Relaxed surfaces of NiCd2B2F14 (P-3)

Miller indices refer to the conventional cell with roughly a = 4.9 Å, c = 11.0 Å. A slab's termination, or an adsorbate's site, needn't be the most stable one. Unless it was free, the lattice is the bulk crystal's, which may come from another functional.

A (0001) slab (2 B, 2 Cd, 14 F and 1 Ni atoms), relaxed in r2SCAN+rVV10:
19
Lattice="4.8987 0 0 -2.4493 4.2424 0 0 0 25.1618" pbc="T T F"
F 0 2.828 7.129
B 0 2.828 8.456
F 0.65 1.675 9.005
F -1.324 2.842 9.005
F 0.674 3.968 9.005
Cd 2.449 1.414 10.298
F -0.609 1.31 11.552
F 1.62 3.06 11.552
F -1.011 4.115 11.552
Ni 0 0 12.581
F 3.46 0.127 13.61
F 0.83 1.182 13.61
F 3.058 2.933 13.61
Cd 0 2.828 14.864
F 1.776 0.274 16.157
F 3.773 1.401 16.157
F 1.799 2.567 16.157
B 2.449 1.414 16.706
F 2.449 1.414 18.033

A (0001) slab (4 B, 4 Cd, 28 F and 2 Ni atoms), relaxed in r2SCAN+rVV10 with the first 20 atoms held:
38
Lattice="4.8987 0 0 -2.4493 4.2424 0 0 0 36.0193" pbc="T T F"
Ni 0 0 12.581
F 3.451 0.085 13.611
F 0.797 1.211 13.611
F 3.099 2.946 13.611
Cd 0 2.828 14.921
F 1.674 0.345 16.092
F 3.763 1.277 16.092
F 1.911 2.62 16.092
B 2.449 1.414 16.627
F 2.449 1.414 17.972
F 0 2.828 18.047
B 0 2.828 19.392
F 0.538 1.622 19.927
F -1.313 2.965 19.927
F 0.775 3.897 19.927
Cd 2.449 1.414 21.098
F -0.65 1.296 22.409
F 1.652 3.032 22.409
F -1.002 4.157 22.409
Ni 0 0 23.438
F 0 2.828 7.113
B 0 2.828 8.439
F 0.64 1.669 8.989
F -1.324 2.853 8.989
F 0.684 3.962 8.989
Cd 2.449 1.414 10.275
F -0.63 1.298 11.552
F 1.641 3.048 11.552
F -1.01 4.139 11.552
F 3.46 0.103 24.468
F 0.809 1.195 24.468
F 3.08 2.945 24.468
Cd 0 2.828 25.744
F 1.766 0.28 27.03
F 3.773 1.389 27.03
F 1.809 2.573 27.03
B 2.449 1.414 27.58
F 2.449 1.414 28.907
